Relaxed point defects in Zn3SeS2 (Cc)

Each is one defect in a periodic cell, named by the atoms that it adds and removes. Nearby atoms may have rearranged, and its site needn't be the most stable one. Unless it was free, the lattice is the bulk crystal's, which may come from another functional.

Cd in place of one Zn atom (CdS16Se8Zn23, charge +2), relaxed in r2SCAN:
48
Lattice="-5.591 5.815 6.3269 -5.591 -5.815 6.3269 7.8334 5.815 6.3268" pbc="T T T"
Zn -1.082 -0.947 3.159
Zn -1.062 2.754 3.262
S -2.212 0.901 4.035
S 1.13 2.983 4.004
Zn -5.404 2.999 6.2
Zn -5.597 -5.013 6.34
Zn -2.167 1.004 6.35
Zn 1.216 2.977 6.352
Zn -2.135 4.756 6.413
Zn 4.628 4.774 6.438
Cd -5.229 -1.589 6.746
S -3.284 2.873 7.136
S 3.455 2.885 7.148
Se 0.116 0.998 7.158
S 0.075 4.84 7.177
S -2.975 -0.971 7.274
Zn 3.668 2.48 9.367
Zn -3.255 2.89 9.479
Zn -0.195 4.965 9.489
Zn -3.398 6.909 9.518
Zn -3.282 -0.974 9.597
Zn 0.052 1.108 9.566
Zn 3.476 7.053 9.581
Zn -6.559 1.013 10.022
S -1.198 6.915 10.188
S 2.308 8.919 10.221
Se -7.772 -0.988 10.262
S -4.344 0.981 10.316
S 2.264 1.027 10.336
S -7.746 2.941 10.314
S -1.074 2.987 10.319
Se -4.408 4.852 10.301
Se -0.997 -0.935 10.363
Se 1.97 5.414 10.72
Zn -1.222 6.785 12.474
Zn -1.125 2.947 12.649
Zn -4.449 0.928 12.689
Zn -7.622 2.93 12.705
Zn -4.365 4.79 12.727
Se 1.278 6.591 12.769
Se -8.89 0.983 13.42
S -2.141 4.888 13.426
Se -2.186 0.916 13.523
S -5.445 2.87 13.453
S 1.222 10.521 13.496
S 0.99 2.54 13.59
Zn -2.244 4.98 15.743
Zn -5.497 2.912 15.782

Cd in place of one Zn atom (CdS32Se16Zn47), relaxed in r2SCAN:
96
Lattice="4.4698 0 -12.6538 -13.4244 0 0.0001 -6.7122 11.6299 0" pbc="T T T"
Zn -2.247 0.96 -12.646
Zn -5.502 2.982 -12.646
Zn -8.84 4.795 -12.612
Zn -2.152 4.765 -12.568
Zn -12.313 6.777 -12.645
Zn -5.601 6.778 -12.647
Zn -8.857 8.805 -12.64
Zn -2.143 8.792 -12.644
Zn -12.214 10.583 -12.567
Zn -5.5 10.582 -12.565
S -10.006 2.882 -12.01
Se -6.653 0.986 -11.84
Se 0.062 0.989 -11.839
S -3.302 2.875 -11.829
S 0.06 4.847 -11.829
S -6.648 4.851 -11.827
Se -10.005 6.802 -11.836
Se -3.296 6.799 -11.835
S -13.369 8.694 -11.828
S -6.656 8.693 -11.828
S -10.01 10.668 -11.822
S -3.291 10.661 -11.826
Cd -9.956 2.828 -9.493
Zn -3.249 2.829 -9.483
Zn -6.669 4.873 -9.485
Zn -0.03 4.869 -9.49
Zn -6.616 8.637 -9.481
Zn -13.331 8.658 -9.482
Zn -3.363 10.617 -9.482
Zn -10.078 10.666 -9.483
Zn -6.579 1.026 -9.41
Zn 0.048 1.013 -9.407
Zn -9.975 6.903 -9.408
Zn -3.253 6.858 -9.406
S -4.384 0.962 -8.66
S -1.051 2.933 -8.666
Se -4.377 4.833 -8.67
S -7.77 6.772 -8.667
S -1.061 6.801 -8.663
S -4.423 8.714 -8.662
S -11.142 8.776 -8.661
Se -7.791 10.613 -8.669
Se -14.484 10.653 -8.672
S 2.218 0.828 -8.615
S -7.607 2.941 -8.602
Se -11.187 4.949 -8.618
Zn -11.201 0.93 -6.294
Zn -4.463 0.958 -6.316
Zn -7.702 2.983 -6.272
Zn -1.012 2.986 -6.317
Zn -14.549 6.785 -6.32
Zn -7.837 6.771 -6.321
Zn -11.087 8.81 -6.317
Zn -4.377 8.783 -6.32
Zn -11.102 4.791 -6.198
Zn -4.372 4.767 -6.241
Zn -14.446 10.586 -6.241
Zn -7.737 10.57 -6.24
Se -8.885 0.987 -5.51
Se -2.159 0.983 -5.516
S -12.234 2.874 -5.504
S -5.508 2.875 -5.486
S -8.884 4.846 -5.492
S -2.165 4.853 -5.503
Se -12.248 6.83 -5.497
Se -5.531 6.791 -5.507
S -15.604 8.699 -5.499
S -8.891 8.686 -5.498
S -5.534 10.633 -5.486
S -12.24 10.673 -5.493
Zn -12.204 2.832 -3.156
Zn -5.497 2.833 -3.154
Zn -8.958 4.857 -3.152
Zn -2.238 4.86 -3.161
Zn -8.849 8.649 -3.152
Zn -15.561 8.652 -3.153
Zn -5.592 10.64 -3.157
Zn -12.31 10.675 -3.15
Zn -8.855 1.045 -3.08
Zn -2.136 1.042 -3.084
Zn -12.209 6.884 -3.08
Zn -5.494 6.852 -3.076
S 0.079 0.946 -2.371
S -3.299 2.935 -2.369
Se -13.349 4.846 -2.38
S -6.649 0.972 -2.335
S -10.007 2.935 -2.338
Se -6.652 4.824 -2.343
S -10.005 6.786 -2.335
S -3.287 6.784 -2.335
S -6.651 8.736 -2.332
S -13.365 8.762 -2.329
Se -16.716 10.643 -2.342
Se -10.002 10.646 -2.342
Zn -13.411 0.933 -0.042
Zn -3.276 2.986 -0.038
